Relaxed surfaces of Bi2Fe4O9 (Pbam)

Miller indices refer to the conventional cell with roughly a = 7.9 Å, b = 8.4 Å, c = 6.0 Å. A slab's termination, or an adsorbate's site, needn't be the most stable one. Unless it was free, the lattice is the bulk crystal's, which may come from another functional.

A (010) slab (16 Bi, 32 Fe and 72 O atoms), relaxed in r2SCAN+U:
120
Lattice="10.0506 0 0 -2.8007 9.6525 0 0 0 32.645" pbc="T T F"
Bi 5.392 3.652 7.791
Bi -1.031 8.485 7.788
O 7.223 4.477 8.031
O 0.803 9.304 8.035
O 5.64 1.966 8.925
O -0.79 6.791 8.912
Fe 4.149 0.902 9.284
Fe 7.771 5.73 9.278
O 2.704 2.138 9.497
O 4.527 4.59 9.5
O 6.327 6.966 9.496
O -1.895 9.415 9.502
Fe 1.066 1.545 10.422
Fe 2.871 3.859 10.425
Fe 4.69 6.371 10.422
Fe 6.496 8.686 10.425
O 4.452 0.012 10.902
O 9.281 0.965 10.943
O 0.964 3.458 10.85
O 8.078 4.843 10.898
O 2.855 5.79 10.947
O 4.589 8.283 10.854
Fe -0.407 4.363 11.747
Bi 6.047 3.58 11.761
Bi -0.381 8.407 11.763
Fe 3.217 9.187 11.75
O 3.774 3.26 12.019
O 7.396 8.088 12.021
O 1.862 0.849 12.068
O 5.489 5.674 12.067
O 6.949 0.883 12.772
O 0.524 5.709 12.774
O 8.879 3.099 12.945
O 2.454 7.923 12.949
Bi 9.062 1.003 13.072
Bi 2.636 5.827 13.076
Fe 3.011 1.941 13.166
Fe 6.635 6.766 13.166
O 4.368 0.867 13.812
O 7.993 5.694 13.812
O 6.137 3.405 13.906
O -0.289 8.232 13.908
O 2.064 2.682 14.543
O 5.684 7.499 14.545
Fe 6.095 1.428 14.554
Fe 8.032 3.884 14.603
Fe -0.331 6.254 14.555
Fe 1.606 8.71 14.605
O 7.979 1.922 15.176
O 1.552 6.748 15.179
O -0.293 4.451 15.374
O 3.333 9.278 15.374
Fe 1.104 3.365 15.941
Fe 4.727 8.189 15.942
Bi 5.017 4.246 16.03
Bi -1.409 9.072 16.031
O 5.313 2.148 16.283
O 7.125 4.432 16.322
O -1.114 6.974 16.284
O 0.699 9.26 16.322
O 2.179 4.54 17.015
O 5.806 9.364 17.013
O 0.223 2.062 17.052
O 3.844 6.891 17.055
Bi 8.189 1.771 17.304
Bi 1.76 6.599 17.307
Fe 4.305 0.962 17.405
Fe 7.929 5.788 17.405
O 2.875 2.003 17.96
O 6.498 6.827 17.96
O 4.828 4.396 18.164
O -1.597 9.222 18.164
O 5.211 0.238 18.821
Fe 1.152 1.519 18.797
Fe 2.954 3.805 18.754
O -1.211 5.068 18.821
Fe 4.776 6.346 18.798
Fe 6.58 8.63 18.752
O 9.317 0.928 19.436
O 2.891 5.755 19.439
O 1.184 3.346 19.52
O 4.81 8.173 19.52
Fe -0.223 4.347 20.178
Fe 3.401 9.172 20.178
Bi 5.996 3.61 20.264
Bi -0.427 8.435 20.261
O 3.917 3.206 20.396
O 7.545 8.031 20.393
O 1.92 0.863 20.553
O 5.543 5.69 20.555
O 6.96 0.93 21.277
O 8.777 3.207 21.328
O 0.536 5.755 21.278
O 2.353 8.032 21.329
Bi 9.111 0.985 21.572
Fe 2.941 2.113 21.603
Bi 2.686 5.81 21.575
Fe 6.568 6.941 21.601
O 6.09 3.417 22.393
O -0.336 8.244 22.391
O 4.189 1.048 22.501
O 2.022 3.446 22.462
O 7.815 5.874 22.499
O 5.652 8.277 22.459
Fe 6.047 1.491 22.933
Fe 7.946 3.941 22.934
Fe -0.378 6.318 22.933
Fe 1.52 8.768 22.934
O -0.493 4.576 23.85
O 3.133 9.402 23.848
O 7.688 2.163 23.871
O 1.26 6.992 23.874
Fe 1.091 3.524 24.077
Fe 4.717 8.349 24.071
O 0.472 1.808 24.467
O 4.097 6.632 24.453
O 2.132 4.413 25.322
O 5.756 9.235 25.32
Bi 8.826 1.569 25.581
Bi 2.405 6.399 25.577

A (100) slab (16 Bi, 32 Fe and 72 O atoms), relaxed in r2SCAN+U:
120
Lattice="8.4619 0 0 0 12.0719 0 0 0 31.6512" pbc="T T F"
Bi 7.24 0 7.275
Bi 7.24 6.036 7.275
O 0.477 0 8.436
O 0.477 6.036 8.436
O 6.577 1.432 8.57
O 6.577 4.604 8.57
O 6.577 7.468 8.57
O 6.577 10.64 8.57
O 0.696 3.018 8.689
O 0.696 9.054 8.689
Fe 6.007 3.018 9.346
Fe 6.007 9.054 9.346
Fe 0.177 1.543 9.687
Fe 0.177 4.493 9.687
Fe 0.177 7.579 9.687
Fe 0.177 10.529 9.687
O 4.377 3.018 10.061
O 4.377 9.054 10.061
O 7.429 3.018 10.721
O 7.429 9.054 10.721
O 7.876 0 10.929
O 1.701 1.504 10.907
O 1.701 4.532 10.907
O 7.876 6.036 10.929
O 1.701 7.539 10.907
O 1.701 10.568 10.907
Fe 2.846 3.018 11.035
Fe 2.846 9.054 11.035
Bi 5.729 0 11.251
Bi 5.729 6.036 11.251
Bi 1.444 0 12.386
Bi 1.444 6.036 12.386
O 3.615 0 12.623
Fe 7.059 3.018 12.59
O 3.615 6.036 12.623
Fe 7.059 9.054 12.59
O 5.965 1.468 12.791
O 3.395 3.018 12.805
O 5.965 4.568 12.791
O 5.965 7.504 12.791
O 3.395 9.054 12.805
O 5.965 10.604 12.791
O 0.035 3.018 13.697
O 0.035 9.054 13.697
Fe 4.213 1.561 13.832
Fe 4.213 4.475 13.832
Fe 4.213 7.597 13.832
Fe 4.213 10.511 13.832
O 2.456 1.446 14.881
O 4.972 3.018 14.94
O 2.456 4.59 14.881
O 2.456 7.482 14.881
O 4.972 9.054 14.94
O 2.456 10.626 14.881
O 4.793 0 15.027
Fe 1.366 3.018 14.961
O 4.793 6.036 15.027
Fe 1.366 9.054 14.961
Bi 6.952 0 15.25
Bi 6.952 6.036 15.25
Bi 2.721 0 16.401
Bi 2.721 6.036 16.401
O 0.562 0 16.625
O 0.562 6.036 16.625
O 0.741 3.018 16.712
Fe 5.597 3.018 16.69
O 0.741 9.054 16.712
Fe 5.597 9.054 16.69
O 6.687 1.446 16.77
O 6.687 4.59 16.77
O 6.687 7.482 16.77
O 6.687 10.626 16.77
Fe 8.444 1.561 17.819
Fe 8.444 4.475 17.819
Fe 8.444 7.597 17.819
Fe 8.444 10.511 17.819
O 4.266 3.018 17.954
O 4.266 9.054 17.954
O 7.626 3.018 18.846
O 7.626 9.054 18.846
O 1.734 1.468 18.861
O 1.734 4.568 18.861
O 1.734 7.504 18.861
O 1.734 10.604 18.861
O 7.846 0 19.028
O 7.846 6.036 19.028
Fe 2.828 3.018 19.062
Fe 2.828 9.054 19.062
Bi 5.675 0 19.265
Bi 5.675 6.036 19.265
Bi 1.498 0 20.4
Bi 1.498 6.036 20.4
Fe 7.077 3.018 20.616
Fe 7.077 9.054 20.616
O 3.645 0 20.722
O 5.932 1.503 20.744
O 5.932 4.532 20.744
O 3.645 6.036 20.722
O 5.932 7.539 20.744
O 5.932 10.568 20.744
O 3.198 3.018 20.93
O 3.198 9.054 20.93
O 0.146 3.018 21.59
O 0.146 9.054 21.59
Fe 4.408 1.543 21.964
Fe 4.408 4.493 21.964
Fe 4.408 7.579 21.964
Fe 4.408 10.529 21.964
Fe 1.776 3.018 22.305
Fe 1.776 9.054 22.305
O 4.927 3.018 22.962
O 4.927 9.054 22.962
O 2.346 1.432 23.081
O 2.346 4.604 23.081
O 2.346 7.468 23.081
O 2.346 10.64 23.081
O 4.708 0 23.216
O 4.708 6.036 23.216
Bi 3.009 0 24.376
Bi 3.009 6.036 24.376

A (110) slab (16 Bi, 32 Fe and 72 O atoms), relaxed in r2SCAN+U with the first 52 atoms held:
120
Lattice="12.0719 0 0 -6.0359 11.6698 0 0 0 25.4807" pbc="T T F"
O 0 1.25 10.631
O 6.036 1.25 10.631
O -1.448 3.846 10.65
O 1.448 3.846 10.65
O 4.588 3.846 10.65
O 7.484 3.846 10.65
O 3.018 1.315 10.851
O 9.054 1.315 10.851
Fe 1.565 0.003 11.109
Fe 4.471 0.003 11.109
Fe 7.6 0.003 11.109
Fe 10.507 0.003 11.109
Fe -1.565 5.846 11.101
Fe 1.565 5.846 11.101
Fe 4.471 5.846 11.101
Fe 7.6 5.846 11.101
O -3.018 10.359 11.327
O 3.018 10.359 11.327
O -1.467 7.819 11.533
O 1.467 7.819 11.533
O 4.569 7.819 11.533
O 7.503 7.819 11.533
O 0 10.407 11.576
O 6.036 10.407 11.576
Bi 0 2.991 11.939
Bi 6.036 2.991 11.939
Fe -3.018 8.721 12.194
Fe 3.018 8.721 12.194
O 0 5.433 12.37
O 6.036 5.433 12.37
O 3.018 5.656 12.424
O 9.054 5.656 12.424
O 1.467 0.537 13.057
O 4.569 0.537 13.057
O 7.503 0.537 13.057
O 10.605 0.537 13.057
Fe 3.018 1.243 13.924
Fe 9.054 1.243 13.924
O 3.018 3.063 14.023
O 9.054 3.063 14.023
Bi 0 6.829 14.042
Bi 6.036 6.829 14.042
O -3.018 8.914 14.006
O 3.018 8.914 14.006
Bi 0 10.97 13.994
Bi 6.036 10.97 13.994
Fe 3.018 4.885 14.114
Fe 9.054 4.885 14.114
O -1.448 5.586 14.962
O 1.448 5.586 14.962
O 4.588 5.586 14.962
O 7.484 5.586 14.962
O -1.531 6.131 7.177
O 1.53 6.13 7.177
O 4.559 7.057 7.447
O 7.512 7.056 7.446
Bi 6.035 5.722 7.803
Bi -0.001 5.032 7.971
Fe -2.857 6.909 8.162
Fe 2.855 6.909 8.162
Bi 0 1.221 8.394
O 1.919 2.381 8.437
O 10.155 2.384 8.438
Bi 6.036 1.015 8.51
O -2.356 8.619 8.751
O 2.355 8.619 8.752
Fe -2.992 10.229 9.089
Fe 2.992 10.229 9.089
O -1.458 11.355 9.051
O 1.458 11.355 9.051
O -4.624 11.019 9.2
O 4.623 11.02 9.2
O -3.016 5.949 9.785
O 3.016 5.95 9.786
O 0 6.268 9.814
Fe 2.895 2.933 9.9
Fe 9.177 2.934 9.9
O 6.036 6.276 9.862
Bi 0 8.584 10.122
Bi 6.036 8.697 10.194
O 0 0.772 15.52
O 6.036 0.773 15.515
O 3.019 0.403 15.564
O 9.053 0.403 15.564
Bi 0 3.238 15.681
Bi 6.036 3.241 15.682
Fe -3.018 9.033 15.861
Fe 3.018 9.033 15.861
O -4.519 9.99 16.538
O -1.515 9.989 16.535
O 1.515 9.989 16.534
O 4.519 9.99 16.539
O 0 7.336 16.74
O 6.036 7.337 16.735
O -3.018 7.355 16.767
O 3.018 7.355 16.767
Fe 1.545 0.447 16.944
Fe 4.491 0.448 16.944
Fe 7.581 0.448 16.944
Fe 10.527 0.447 16.944
O 1.441 2.462 16.926
O 4.596 2.462 16.927
O 7.477 2.463 16.925
O 10.631 2.462 16.927
Fe -1.533 6.021 16.897
Fe 1.533 6.021 16.897
Fe 4.502 6.023 16.897
Fe 7.569 6.023 16.897
O 0 4.856 17.221
O 6.036 4.857 17.221
O 3.018 4.849 17.557
O 9.053 4.849 17.557
Fe 3.018 2.916 17.755
Fe 9.054 2.916 17.755
Bi 0 9.397 17.851
Bi 6.036 9.398 17.852
O 0 11.592 18.028
O 6.036 11.591 18.031
O 3.018 0.959 18.177
O 9.053 0.96 18.176
